Relaxed point defects in YHfN2 (R-3m)

Each is one defect in a periodic cell, named by the atoms that it adds and removes. Nearby atoms may have rearranged, and its site needn't be the most stable one. Unless it was free, the lattice is the bulk crystal's, which may come from another functional.

One interstitial He atom (HeHf13N26Y13), relaxed in r2SCAN with the lattice free:
53
Lattice="-4.9543 -4.7673 5.4882 -6.6058 1.9069 -5.4882 -9.9087 -9.5346 -5.4882" pbc="T T T"
N -14.859 -6.67 -9.48
Hf -14.853 -8.571 -8.242
Hf -13.207 -5.716 -8.232
N -18.162 -10.517 -7.03
N -16.486 -7.613 -7.03
N -13.213 -7.619 -7.009
N -11.554 -4.769 -7.001
N -9.911 -1.915 -7.009
Y -16.443 -9.572 -5.476
Y -13.197 -9.535 -5.516
Y -14.863 -6.673 -5.495
Y -11.571 -6.679 -5.494
Y -9.905 -3.817 -5.495
Y -8.26 -0.943 -5.516
N -16.505 -11.438 -3.989
N -14.864 -8.583 -3.992
N -11.56 -8.584 -3.992
N -13.209 -5.723 -3.991
N -9.906 -5.728 -3.989
N -11.555 -2.86 -3.991
N -8.251 -2.863 -3.992
N -6.604 0.004 -3.992
Hf -11.557 -10.488 -2.852
Hf -13.22 -7.627 -2.754
Hf -11.566 -4.769 -2.754
Hf -9.9 -1.918 -2.754
Hf -14.855 -10.487 -2.743
Hf -9.907 -7.633 -2.743
Hf -8.25 -4.771 -2.744
Hf -4.956 -4.769 -2.744
Hf -6.606 -1.903 -2.743
N -14.856 -12.391 -1.515
N -13.234 -9.521 -1.542
N -11.555 -6.679 -1.515
N -8.257 -6.676 -1.513
N -9.896 -3.815 -1.521
N -6.602 -3.811 -1.513
N -4.956 -0.952 -1.515
He -11.557 -10.488 -0.543
Y -13.275 -11.482 0.012
Y -11.559 -8.503 0.012
Y -9.902 -5.706 -0.006
Y -6.603 -5.721 0.001
Y -11.563 -2.87 -0.028
Y -8.252 -2.858 -0.007
Y -4.94 -2.87 -0.006
N -9.911 -7.624 1.499
N -8.255 -4.766 1.497
N -3.296 -1.908 1.496
N -11.557 -10.488 1.595
Hf -8.251 -6.666 2.734
Hf -6.597 -3.821 2.734
N -6.603 -5.721 3.959

One interstitial H atom (HHf16N32Y16), relaxed in r2SCAN with the lattice free:
65
Lattice="-6.6048 -3.8133 -5.4762 0 -7.6266 5.4762 -6.6048 3.8133 5.4762" pbc="T T T"
N -6.617 -5.726 -3.959
N -8.254 -2.891 -3.959
N -4.94 -2.868 -3.981
Hf -8.254 -4.781 -2.672
Hf -6.591 -1.922 -2.738
N -6.488 -3.761 -1.549
H -8.254 -4.781 -0.746
Y -9.892 -5.727 -0.002
Y -6.616 -5.727 -0.002
Y -8.254 -2.89 -0.002
Y -4.942 -2.869 -0.001
Y -9.905 -0.014 -0.004
Y -6.603 -0.014 -0.004
Y -3.3 -0.015 0.004
N -9.907 -7.632 1.497
N -6.602 -7.632 1.497
N -3.303 -7.639 1.5
N -11.549 -4.787 1.497
N -4.959 -4.787 1.497
N -1.649 -4.795 1.495
N -9.897 -1.925 1.497
N -6.611 -1.925 1.497
N -3.287 -1.913 1.517
N -8.254 0.935 1.5
N -4.964 0.946 1.495
N -8.254 -4.781 1.602
Hf -8.254 -6.68 2.742
Hf -4.953 -6.687 2.74
Hf -9.899 -3.832 2.742
Hf -6.61 -3.832 2.742
Hf -3.294 -3.838 2.739
Hf -11.552 -0.957 2.739
Hf -8.254 -0.97 2.74
Hf -4.957 -0.957 2.739
Hf -9.903 1.894 2.737
Hf -6.606 1.894 2.737
Hf -3.313 1.891 2.739
N -1.649 -3.008 3.928
N -3.416 0.052 3.928
N -8.254 -8.605 3.973
N -4.945 -8.591 3.969
N -9.908 -5.736 3.98
N -6.601 -5.736 3.98
N -3.3 -5.742 3.969
N -11.566 -2.869 3.973
N -8.254 -2.872 3.98
N -4.942 -2.869 3.973
N -9.899 -0.01 3.969
N -6.609 -0.01 3.969
Y -11.556 -4.781 5.472
Y -8.254 -4.781 5.473
Y -4.952 -4.781 5.472
Y -1.649 -4.792 5.475
Y -9.906 -1.921 5.472
Y -6.603 -1.921 5.472
Y -8.254 0.939 5.48
Y -4.961 0.944 5.475
Y -6.603 3.799 5.48
N -6.6 -3.826 6.977
Hf -8.254 -2.878 8.213
Hf -4.95 -2.874 8.216
Hf -6.61 -0.024 8.215
N -4.958 -4.778 9.446
N -6.604 -1.928 9.446
N -8.254 -4.781 9.455

One interstitial F atom (FHf16N32Y16), relaxed in r2SCAN with the lattice free:
65
Lattice="-6.6246 -3.8247 -5.495 0 -7.6495 5.495 -6.6246 3.8247 5.495" pbc="T T T"
N -6.651 -5.721 -3.983
N -8.278 -2.903 -3.983
N -4.946 -2.858 -4.006
Hf -4.955 -4.757 -2.747
Hf -6.595 -1.917 -2.747
N -6.429 -3.714 -1.588
F -8.278 -4.781 -0.715
Y -6.554 -5.777 0.039
Y -4.948 -2.859 -0.005
Y -8.278 -2.791 0.039
N -3.307 -7.651 1.502
N -9.946 -7.644 1.499
N -6.61 -7.644 1.499
N -11.591 -4.795 1.499
N -4.964 -4.795 1.499
N -1.653 -4.804 1.489
N -9.923 -1.906 1.499
N -6.632 -1.906 1.499
N -3.28 -1.896 1.512
N -8.278 0.958 1.502
N -4.985 0.967 1.489
N -8.278 -4.781 1.679
Hf -3.293 -3.846 2.748
Hf -0.013 -3.846 2.748
Hf -1.653 -0.957 2.688
Hf -4.975 -0.932 2.748
Hf -3.336 1.908 2.748
Hf -8.278 -6.681 2.752
Hf -4.959 -6.698 2.753
Hf -9.923 -3.832 2.752
Hf -6.632 -3.832 2.752
Hf -8.278 -0.949 2.753
N -1.653 -3.091 3.907
N -3.502 0.11 3.907
N -8.278 -8.613 3.989
N -4.957 -8.599 3.976
N -9.94 -5.741 3.993
N -6.616 -5.741 3.993
N -3.311 -5.749 3.976
N -11.596 -2.866 3.989
N -8.278 -2.862 3.993
N -4.96 -2.866 3.989
N -9.923 0.003 3.976
N -6.632 0.003 3.976
Y -9.938 -7.636 5.487
Y -6.618 -7.636 5.487
Y -3.314 -7.647 5.477
Y -11.58 -4.792 5.487
Y -8.278 -4.781 5.489
Y -4.976 -4.792 5.487
Y -1.653 -4.802 5.49
Y -3.377 -1.952 5.534
Y -9.92 -1.917 5.487
Y -6.636 -1.917 5.487
Y -8.278 0.95 5.477
Y -4.983 0.966 5.49
N -6.624 -3.827 6.997
Hf -9.924 -5.732 8.232
Hf -6.632 -5.732 8.232
Hf -8.278 -2.881 8.232
Hf -4.972 -2.873 8.248
N -8.278 -4.781 9.476
N -4.974 -4.774 9.471
N -6.619 -1.924 9.471
Y -6.617 -3.823 10.972

One interstitial O atom (Hf16N32OY16), relaxed in r2SCAN with the lattice free:
65
Lattice="-6.6288 -3.8271 -5.4953 0 -7.6542 5.4953 -6.6288 3.8271 5.4953" pbc="T T T"
N -6.649 -5.742 -3.969
N -8.284 -2.911 -3.969
N -4.947 -2.872 -4.012
Hf -8.284 -4.798 -2.728
Hf -6.601 -1.932 -2.745
N -6.384 -3.701 -1.594
O -8.284 -4.798 -0.736
Y -6.601 -5.77 0.015
Y -8.284 -2.855 0.015
Y -4.947 -2.872 0.002
Y -9.944 -0.005 -0.004
Y -6.624 -0.005 -0.004
Y -3.315 -0.013 -0.006
N -9.948 -7.66 1.504
N -6.62 -7.66 1.504
N -3.316 -7.667 1.503
N -11.595 -4.809 1.504
N -4.974 -4.809 1.504
N -1.655 -4.825 1.483
N -9.931 -1.926 1.504
N -6.638 -1.926 1.504
N -3.29 -1.915 1.526
N -8.284 0.939 1.503
N -4.993 0.956 1.483
N -8.284 -4.798 1.725
Hf -9.925 1.908 2.739
Hf -6.643 1.908 2.739
Hf -8.284 -6.7 2.756
Hf -4.967 -6.713 2.756
Hf -3.296 -3.862 2.751
Hf -9.931 -3.847 2.756
Hf -6.637 -3.847 2.756
Hf -8.284 -0.969 2.756
Hf -11.589 -0.947 2.751
Hf -4.979 -0.947 2.751
Hf -3.339 1.895 2.751
N -1.655 -3.166 3.901
N -3.556 0.126 3.901
N -8.284 -8.63 3.987
N -4.958 -8.611 3.982
N -9.952 -5.762 4.002
N -6.616 -5.762 4.002
N -3.319 -5.773 3.982
N -11.603 -2.882 3.987
N -8.284 -2.872 4.002
N -4.966 -2.882 3.987
N -9.923 -0.011 3.982
N -6.646 -0.011 3.982
Y -11.591 -4.806 5.492
Y -8.284 -4.798 5.499
Y -4.977 -4.806 5.492
Y -1.655 -4.824 5.497
Y -9.932 -1.931 5.492
Y -6.637 -1.931 5.492
Y -3.339 -1.943 5.51
Y -8.284 0.939 5.489
Y -4.992 0.955 5.497
Y -6.624 3.814 5.489
N -6.624 -3.84 6.999
Hf -8.284 -2.904 8.235
Hf -6.644 -0.035 8.246
Hf -4.972 -2.886 8.252
N -8.284 -4.798 9.488
N -4.982 -4.784 9.477
N -6.62 -1.946 9.477

One interstitial C atom (CHf16N32Y16), relaxed in r2SCAN with the lattice free:
65
Lattice="-6.6446 -3.7909 -5.4933 0 -7.6366 5.5314 -6.6446 3.7909 5.4933" pbc="T T T"
N -6.644 -5.739 -3.97
N -8.32 -2.871 -4.004
N -4.968 -2.871 -4.004
C -6.644 -3.832 -1.44
N -6.644 -2.488 -0.936
Y -6.644 -0.247 -0.07
Y -6.644 -5.776 0.032
Y -9.988 -0.041 0.012
Y -3.3 -0.041 0.012
Y -8.437 -2.955 0.08
Y -4.852 -2.955 0.08
N -9.996 -7.672 1.52
N -6.644 -7.665 1.528
N -3.293 -7.672 1.52
N -11.633 -4.813 1.536
N -1.656 -4.813 1.536
N -9.982 -1.95 1.546
N -3.307 -1.95 1.546
N -8.274 0.865 1.487
N -5.015 0.865 1.487
N -8.32 -4.825 1.565
N -4.969 -4.825 1.565
N -6.644 -1.969 1.684
Hf -6.644 -9.565 2.668
Hf -6.644 1.819 2.73
Hf -8.323 -6.723 2.778
Hf -4.965 -6.723 2.778
Hf -9.984 -3.865 2.799
Hf -3.305 -3.865 2.799
Hf -6.644 -3.849 2.781
Hf -11.633 -1.015 2.768
Hf -8.308 -1.009 2.772
Hf -4.98 -1.009 2.772
Hf -1.655 -1.015 2.768
Hf -9.961 1.877 2.758
Hf -3.328 1.877 2.758
N -8.491 -8.513 3.964
N -4.797 -8.513 3.964
N -9.979 -5.774 4.011
N -6.644 -5.825 4.027
N -3.309 -5.774 4.011
N -11.621 -2.918 4.014
N -8.307 -2.932 4.029
N -4.981 -2.932 4.029
N -1.668 -2.918 4.014
N -9.92 -0.052 3.995
N -6.644 -0.057 4.006
N -3.369 -0.052 3.995
Y -8.292 -4.855 5.521
Y -4.996 -4.855 5.521
Y -11.618 -4.814 5.504
Y -1.671 -4.814 5.504
Y -9.95 -1.983 5.52
Y -6.644 -1.973 5.521
Y -3.339 -1.983 5.52
Y -8.276 0.893 5.519
Y -5.013 0.893 5.519
Y -6.644 3.742 5.479
N -6.644 -3.896 7.027
Hf -8.293 -2.929 8.266
Hf -4.996 -2.929 8.266
Hf -6.644 -0.068 8.27
N -8.288 -4.844 9.503
N -5.001 -4.844 9.503
N -6.644 -1.98 9.508

One interstitial B atom (BHf16N32Y16), relaxed in r2SCAN with the lattice free:
65
Lattice="-6.6195 -3.8218 -5.5367 0.0383 -7.6598 5.5018 -6.6144 3.8631 5.5018" pbc="T T T"
B -8.24 -2.85 -4.103
N -6.588 -5.816 -4.016
Hf -6.628 -1.919 -2.658
N -6.597 -3.852 -1.489
Y -3.333 -5.792 -0.007
Y -6.63 -5.735 -0.028
Y -8.29 -2.878 -0.017
Y -4.968 -2.89 0.006
Y -1.673 -2.898 0.001
Y -9.934 -0.013 -0.028
Y -6.639 0.004 0.006
Y -3.363 -0.034 -0.023
Y -5.141 -8.742 0.057
N -7.016 -9.825 0.881
N -3.345 -7.705 1.49
N -9.945 -7.595 1.486
N -11.579 -4.777 1.474
N -8.287 -4.772 1.511
N -4.974 -4.788 1.503
N -1.674 -4.815 1.481
N -3.338 -1.951 1.507
N -9.928 -1.929 1.511
N -6.634 -1.922 1.505
N -8.286 0.948 1.503
N -5.01 0.947 1.507
N -6.609 -7.436 1.56
N -11.396 0.856 1.56
Hf -8.249 -6.694 2.724
Hf -4.968 -6.701 2.739
Hf -0.006 -3.853 2.743
Hf -9.955 -3.839 2.747
Hf -3.326 -3.832 2.723
Hf -4.964 -0.958 2.739
Hf -11.574 -0.935 2.724
Hf -9.939 1.91 2.739
Hf -6.634 1.897 2.723
Hf -6.629 -3.823 2.751
Hf -8.277 -0.968 2.751
Hf -1.673 -0.98 2.758
Hf -3.337 1.903 2.758
N -3.325 -5.749 3.938
N -8.249 -8.585 4.013
N -4.944 -8.628 3.989
N -9.965 -5.729 3.994
N -6.626 -5.722 4.004
N -11.596 -2.904 3.994
N -8.292 -2.88 3.991
N -4.972 -2.881 3.987
N -1.661 -2.877 3.966
N -9.92 -0.015 4.004
N -6.633 -0.004 3.987
N -3.329 -0.014 4.003
Y -1.755 -4.701 5.438
Y -6.601 3.693 5.438
Y -8.296 -4.789 5.495
Y -4.96 -4.798 5.503
Y -6.623 -1.916 5.492
Y -3.322 -1.897 5.498
Y -4.956 0.933 5.498
N -6.62 -3.841 6.983
Hf -8.252 -2.857 8.241
Hf -4.953 -2.877 8.245
N -6.622 -1.915 9.314
N -8.255 -4.803 9.44
N -4.936 -4.798 9.468
